Relaxed structures from a DFT study of O on Si's site at the intrinsic stacking fault on (111) in Si (Fd-3m)

They can include metastable forms, forms that only their symmetry keeps from distorting, and reference structures, such as a clean host or a free molecule. Many lattices were held, and may come from another functional. Learned potentials proposed many of the starting structures, and made any amorphous part.

A periodic cell with the fault and a point defect at one site (1 O and 191 Si atoms), relaxed in r2SCAN:
192
Lattice="11.54 -6.6626 0 0 13.3252 0 0 0 25.1684" pbc="T T T"
Si 9.619 -3.323 0.036
Si 7.687 6.656 0.036
Si 11.287 -6.516 2.133
Si 5.741 -3.314 2.338
Si 3.787 0.012 2.308
Si 7.649 0.047 2.332
Si 11.504 0.024 2.334
Si 1.873 3.313 2.316
Si 5.732 3.351 2.335
Si 9.607 3.385 2.316
Si 3.784 6.679 2.332
Si 1.884 10.04 2.308
Si 9.566 -3.257 2.378
Si 7.604 6.67 2.378
Si 1.754 -1.012 2.947
Si 7.657 -4.42 3.135
Si 11.47 -4.402 3.122
Si 5.72 -1.086 3.106
Si 9.565 -1.047 3.141
Si 3.808 2.228 3.105
Si 7.674 2.268 3.102
Si 11.515 2.252 3.105
Si 1.873 5.547 3.102
Si 5.69 5.566 3.141
Si 9.548 5.595 3.122
Si 3.802 8.915 3.106
Si 1.838 -1.06 5.36
Si 7.658 -4.42 5.486
Si 11.498 -4.425 5.479
Si 5.733 -1.088 5.46
Si 9.579 -1.076 5.489
Si 3.815 2.234 5.463
Si 7.67 2.25 5.463
Si 11.513 2.243 5.462
Si 1.887 5.56 5.463
Si 5.723 5.569 5.489
Si 9.582 5.582 5.479
Si 3.81 8.906 5.46
Si 3.778 -2.18 6.194
Si 1.886 1.126 6.238
Si 5.744 1.132 6.246
Si 11.509 4.468 6.238
Si 1.893 7.786 6.246
Si 9.581 -5.53 6.27
Si 7.655 -2.197 6.26
Si 11.502 -2.2 6.257
Si 9.59 1.143 6.263
Si 3.806 4.451 6.263
Si 7.657 4.466 6.257
Si 5.731 7.796 6.26
Si 9.593 -5.537 8.621
Si 3.805 -2.196 8.569
Si 7.667 -2.204 8.612
Si 11.515 -2.207 8.612
Si 1.9 1.12 8.599
Si 5.75 1.125 8.604
Si 9.596 1.131 8.615
Si 3.82 4.451 8.615
Si 7.67 4.459 8.612
Si 11.521 4.459 8.599
Si 1.902 7.784 8.604
Si 5.743 7.789 8.612
Si 11.521 -6.65 9.4
Si 5.734 -3.309 9.381
Si 9.592 -3.316 9.404
Si 3.825 0.013 9.391
Si 7.674 0.016 9.401
Si 11.52 0.014 9.401
Si 1.898 3.339 9.399
Si 5.749 3.344 9.401
Si 9.599 3.351 9.399
Si 3.824 6.673 9.401
Si 7.669 6.679 9.404
Si 1.903 10.008 9.391
Si 11.534 -6.657 11.774
Si 5.758 -3.323 11.761
Si 9.607 -3.325 11.777
Si 3.841 0.003 11.768
Si 7.69 0.007 11.774
Si 11.533 0.004 11.774
Si 1.914 3.333 11.773
Si 5.764 3.338 11.774
Si 9.612 3.341 11.773
Si 3.841 6.665 11.774
Si 7.685 6.67 11.777
Si 1.92 10 11.768
Si 9.61 -5.547 12.569
Si 3.844 -2.218 12.569
Si 7.684 -2.217 12.567
Si 11.533 -2.218 12.571
Si 1.919 1.113 12.566
Si 5.766 1.115 12.562
Si 9.613 1.119 12.569
Si 3.838 4.443 12.569
Si 7.689 4.449 12.571
Si 11.537 4.446 12.566
Si 1.918 7.776 12.562
Si 5.763 7.781 12.567
Si 9.623 -5.555 14.944
Si 3.866 -2.231 14.947
Si 7.702 -2.226 14.944
Si 1.933 1.104 14.94
Si 5.784 1.109 14.934
Si 9.626 1.111 14.944
Si 0.006 4.434 14.945
Si 3.852 4.435 14.944
Si 7.704 4.443 14.945
Si 1.932 7.763 14.934
Si 5.78 7.77 14.943
Si 0.011 11.101 14.94
Si 9.624 -3.337 15.742
Si 0.008 -0.004 15.73
Si 3.865 -0.005 15.718
Si 7.705 -0.004 15.731
Si 1.929 3.321 15.739
Si 5.782 3.328 15.729
Si 9.629 3.333 15.739
Si 0.01 6.656 15.729
Si 3.857 6.656 15.731
Si 7.703 6.662 15.742
Si 1.938 9.982 15.718
Si 5.793 -3.343 15.753
Si 5.814 -3.357 18.12
Si 9.635 -3.345 18.103
Si 0.019 -0.011 18.084
Si 3.881 -0.013 18.067
Si 7.718 -0.009 18.087
Si 1.935 3.311 18.098
Si 5.793 3.322 18.084
Si 9.64 3.332 18.098
Si 0.02 6.648 18.083
Si 3.867 6.646 18.087
Si 7.714 6.654 18.103
Si 1.952 9.971 18.067
Si 1.958 -1.13 18.82
Si 7.744 -4.471 18.943
Si 5.799 -1.125 18.871
Si 9.639 -1.119 18.881
Si 0.01 2.2 18.896
Si 3.872 2.205 18.861
Si 7.718 2.214 18.872
Si 1.942 5.535 18.872
Si 5.789 5.538 18.881
Si 9.64 5.555 18.896
Si 0.027 8.87 18.86
Si 3.874 8.866 18.871
Si 1.972 -1.139 21.156
Si 5.809 -1.133 21.226
Si 9.646 -1.121 21.241
Si 3.893 2.202 21.214
Si 7.73 2.216 21.228
Si 1.945 5.522 21.228
Si 5.794 5.531 21.241
Si 0.039 8.853 21.213
Si 3.885 8.861 21.226
Si 7.782 -4.493 21.334
Si 0.019 2.186 21.263
Si 9.656 5.553 21.262
Si 3.882 -2.241 21.999
Si 7.732 -2.241 22.031
Si 1.97 1.073 21.951
Si 5.812 1.094 22.004
Si 9.653 1.109 22.018
Si 0.022 4.417 22.025
Si 3.866 4.411 22.018
Si 7.726 4.435 22.025
Si 1.959 7.745 22.004
Si 5.807 7.75 22.03
Si 0.056 11.083 21.95
Si 9.723 -5.614 22.229
Si 1.899 0.793 24.272
Si 0.262 11.282 24.271
Si 3.911 -2.258 24.357
Si 7.724 -2.203 24.38
Si 5.81 1.113 24.355
Si 9.696 1.213 24.372
Si 3.797 4.321 24.372
Si 0.006 4.405 24.381
Si 7.728 4.455 24.381
Si 1.942 7.736 24.355
Si 5.769 7.737 24.38
O 0.78 -0.452 24.524
Si 9.707 -5.604 24.686
Si 3.912 -0.038 25.132
Si 7.753 0.052 25.149
Si 1.838 3.112 25.131
Si 5.789 3.325 25.15
Si 9.763 3.515 25.131
Si 0.015 6.649 25.149
Si 3.831 6.585 25.149
Si 1.989 9.956 25.132
Si 5.81 -3.355 25.154
